Relaxed point defects in NbHf3N4 (I4/mmm)

Each is one defect in a periodic cell, named by the atoms that it adds and removes. Nearby atoms may have rearranged, and its site needn't be the most stable one. Unless it was free, the lattice is the bulk crystal's, which may come from another functional.

One N vacancy (Hf24N31Nb8), relaxed in PBEsol:
63
Lattice="8.9438 0 0 0 -8.9438 0 0 0 -8.9579" pbc="T T T"
Hf 0 0 -6.804
N 0 -6.703 -6.695
Hf 2.238 -6.706 -6.716
N 4.472 -6.71 -6.743
Hf 6.706 -6.706 -6.716
Hf 0 -4.472 -6.724
N 2.234 -4.472 -6.743
Hf 4.472 -4.472 -6.656
N 6.71 -4.472 -6.743
N 0 -2.241 -6.695
Hf 2.238 -2.238 -6.716
N 4.472 -2.234 -6.743
Hf 6.706 -2.238 -6.716
N 2.241 0 -6.695
Hf 4.472 0 -6.724
N 6.703 0 -6.695
Hf 0 -6.691 -4.479
N 2.217 -6.727 -4.479
Nb 4.472 -6.707 -4.479
N 6.727 -6.727 -4.479
N 0 -4.472 -4.479
Nb 2.236 -4.472 -4.479
N 4.472 -4.472 -4.479
Nb 6.707 -4.472 -4.479
Hf 0 -2.253 -4.479
N 2.217 -2.217 -4.479
Nb 4.472 -2.236 -4.479
N 6.727 -2.217 -4.479
N 0 0 -4.479
Hf 2.253 0 -4.479
N 4.472 0 -4.479
Hf 6.691 0 -4.479
N 0 -6.703 -2.263
Hf 4.472 -4.472 -2.302
N 0 -2.241 -2.263
N 2.241 0 -2.263
N 6.703 0 -2.263
Hf 2.238 -6.706 -2.241
N 4.472 -6.71 -2.215
Hf 6.706 -6.706 -2.241
Hf 0 -4.472 -2.233
N 2.234 -4.472 -2.215
N 6.71 -4.472 -2.215
Hf 2.238 -2.238 -2.241
N 4.472 -2.234 -2.215
Hf 6.706 -2.238 -2.241
Hf 0 0 -2.154
Hf 4.472 0 -2.233
Nb 0 -6.769 0
N 2.254 -6.69 0
Hf 4.472 -6.736 0
N 6.69 -6.69 0
N 0 -4.472 0
Hf 2.208 -4.472 0
N 4.472 -4.472 0
Hf 6.736 -4.472 0
N 2.254 -2.254 0
N 6.69 -2.254 0
Nb 0 -2.175 0
Hf 4.472 -2.208 0
Nb 2.175 0 0
N 4.472 0 0
Nb 6.769 0 0
